Relaxed crystal structures

CaLu2Te4 (P2/m), relaxed in r2SCAN:
{"group": "P2/m", "cell": {"a": 7.414, "b": 4.335, "c": 7.69, "beta": 107.71}, "sites": [["Ca", "1a", 0, 0, 0], ["Lu", "1f", 0, 0.5, 0.5], ["Lu", "1g", 0.5, 0, 0.5], ["Te", "2m", 0.2442, 0, 0.7334], ["Te", "2n", 0.2618, 0.5, 0.2599]]}

Lu2ZrO5 (P-1), no spin, relaxed in r2SCAN:
{"group": "P-1", "cell": {"a": 6.38, "b": 7.421, "c": 9.573, "alpha": 112.29, "beta": 89.95, "gamma": 89.72}, "sites": [["Zr", "1a", 0, 0, 0], ["Zr", "1c", 0, 0.5, 0], ["Lu", "2i", 0.3553, 0.1438, 0.3121], ["Lu", "2i", 0.1554, 0.0512, 0.6603], ["Lu", "2i", 0.4589, 0.2543, -0.0085], ["Lu", "2i", 0.6894, 0.3341, 0.6837], ["Zr", "2i", 0.8221, 0.4153, 0.3513], ["O", "2i", 0.0359, 0.4079, 0.7508], ["O", "2i", 0.1757, 0.4161, 0.4291], ["O", "2i", 0.3051, 0.5635, 0.058], ["O", "2i", 0.4648, 0.5999, 0.7577], ["O", "2i", 0.8917, 0.7783, 0.0572], ["O", "2i", 0.0549, 0.8487, 0.7727], ["O", "2i", 0.1744, -0.0193, 0.4125], ["O", "2i", 0.3155, 1.0017, 0.0683], ["O", "2i", 0.4615, 0.1521, 0.7431], ["O", "2i", 0.6483, 0.2275, 0.4382]]}

Lu2ZrO5 (Cmcm), relaxed in HSEsol:
{"group": "Cmcm", "cell": {"a": 4.031, "b": 10.89, "c": 10.688}, "sites": [["Lu", "8f", 0, 0.1398, 0.0643], ["Zr", "4c", 0, 0.8204, 0.25], ["O", "4c", 0, 0.2563, 0.25], ["O", "8f", 0, 0.0482, 0.6182], ["O", "8f", 0, 0.2936, 0.5834]]}

Lu2ZrO5 (P-1), relaxed in HSEsol:
{"group": "P-1", "cell": {"a": 6.328, "b": 7.365, "c": 9.515, "alpha": 112.23, "beta": 89.96, "gamma": 89.79}, "sites": [["Zr", "1a", 0, 0, 0], ["Zr", "1c", 0, 0.5, 0], ["Lu", "2i", 0.3553, 0.1442, 0.3114], ["Lu", "2i", 0.1548, 0.0518, 0.661], ["Lu", "2i", 0.4588, 0.2543, -0.0082], ["Lu", "2i", 0.6899, 0.3343, 0.6835], ["Zr", "2i", 0.8241, 0.4141, 0.3515], ["O", "2i", 0.0363, 0.4097, 0.7521], ["O", "2i", 0.1737, 0.4169, 0.429], ["O", "2i", 0.305, 0.5626, 0.0586], ["O", "2i", 0.4638, 0.6005, 0.757], ["O", "2i", 0.8925, 0.7786, 0.0579], ["O", "2i", 0.0525, 0.849, 0.773], ["O", "2i", 0.1747, -0.0199, 0.4128], ["O", "2i", 0.3151, 0.0021, 0.0672], ["O", "2i", 0.4628, 0.1508, 0.7436], ["O", "2i", 0.6504, 0.2276, 0.4372]]}

LuYO3 (Pnma), relaxed in r2SCAN:
{"group": "Pnma", "cell": {"a": 5.854, "b": 8.254, "c": 5.576}, "sites": [["Y", "4c", 0.0571, 0.25, 0.4789], ["Lu", "4a", 0, 0, 0], ["O", "4c", 0.4251, 0.25, 0.6464], ["O", "8d", 0.1904, 0.578, 0.6867]]}
